Relaxed point defects in HgCdTe2 (P-4m2)

Each is one defect in a periodic cell, named by the atoms that it adds and removes. Nearby atoms may have rearranged, and its site needn't be the most stable one. Unless it was free, the lattice is the bulk crystal's, which may come from another functional.

One interstitial Zn atom (Cd24Hg24Te48Zn, charge +2), relaxed in r2SCAN+rVV10:
97
Lattice="9.2294 0 -13.0218 4.6147 13.8442 -6.5109 9.2294 4.6147 13.0218" pbc="T T T"
Cd 11.524 6.888 -16.257
Zn 13.843 13.847 -16.283
Te 11.602 13.836 -14.671
Te 16.09 13.837 -14.67
Te 11.547 9.194 -14.641
Hg 13.856 9.202 -13.037
Hg 13.841 13.846 -12.822
Te 9.238 2.239 -11.375
Te 13.866 6.929 -11.375
Te 9.278 11.496 -11.394
Te 13.859 11.483 -11.371
Te 18.429 16.195 -11.404
Te 9.238 6.922 -11.337
Cd 11.601 2.358 -9.766
Cd 11.575 6.913 -9.752
Cd 11.565 11.538 -9.739
Cd 16.149 11.54 -9.736
Cd 16.155 16.136 -9.737
Te 6.992 13.83 -8.176
Te 6.927 4.634 -8.131
Te 11.539 4.62 -8.133
Te 11.546 9.222 -8.145
Te 16.153 9.225 -8.141
Te 6.974 9.254 -8.134
Te 11.56 13.838 -8.137
Te 16.156 13.839 -8.132
Hg 9.234 4.651 -6.52
Hg 13.865 4.667 -6.539
Hg 9.281 9.217 -6.475
Hg 13.849 9.238 -6.507
Hg 9.269 13.845 -6.5
Hg 18.428 13.83 -6.46
Hg 13.855 13.854 -6.487
Te 4.669 2.358 -4.879
Te 9.247 2.365 -4.858
Te 9.254 6.922 -4.859
Te 13.858 6.933 -4.874
Te 9.251 11.543 -4.885
Te 13.854 11.537 -4.873
Te 18.459 11.521 -4.855
Te 4.625 11.599 -4.864
Te 13.859 16.163 -4.872
Te 18.462 16.163 -4.883
Te 4.627 6.928 -4.832
Cd 2.332 2.286 -3.29
Cd 16.18 6.891 -3.286
Cd 6.987 11.474 -3.256
Cd 11.547 11.497 -3.266
Cd 16.167 16.111 -3.26
Cd 6.956 2.296 -3.223
Cd 6.96 6.917 -3.243
Cd 11.564 6.906 -3.249
Cd 16.146 11.492 -3.241
Cd 20.722 16.076 -3.249
Te 11.539 13.839 -1.689
Te 2.36 4.566 -1.624
Te 6.933 4.614 -1.631
Te 11.531 4.609 -1.634
Te 16.093 4.606 -1.648
Te 6.932 9.213 -1.624
Te 11.555 9.213 -1.636
Te 16.107 9.174 -1.622
Te 16.149 13.816 -1.637
Hg 18.458 9.482 -0.189
Hg 4.663 4.633 0.038
Hg 9.232 4.623 0.008
Hg 13.8 4.623 0.014
Hg 9.254 9.187 -0.025
Hg 13.828 13.849 -0.019
Hg 18.446 13.802 -0.024
Hg 13.81 9.254 0.054
Hg 9.462 13.842 0.161
Te 4.635 2.304 1.623
Te 9.247 6.922 1.642
Te 13.848 6.921 1.631
Te 9.203 11.498 1.627
Te 13.832 11.565 1.65
Te 13.853 16.153 1.618
Cd 6.932 2.333 3.242
Cd 16.164 16.145 3.216
Cd 11.534 16.169 3.211
Cd 6.945 6.925 3.261
Cd 11.555 6.958 3.253
Cd 16.105 6.98 3.265
Cd 16.127 11.55 3.272
Cd 11.511 11.562 3.259
Te 11.546 4.613 4.826
Te 6.941 4.617 4.872
Te 11.528 9.252 4.877
Te 11.49 13.883 4.875
Hg 13.841 13.617 6.33
Hg 9.25 4.619 6.496
Hg 9.218 9.233 6.511
Hg 13.827 9.28 6.486
Hg 13.599 4.622 6.694
Te 9.256 6.918 8.133
Hg 9.236 4.617 12.805
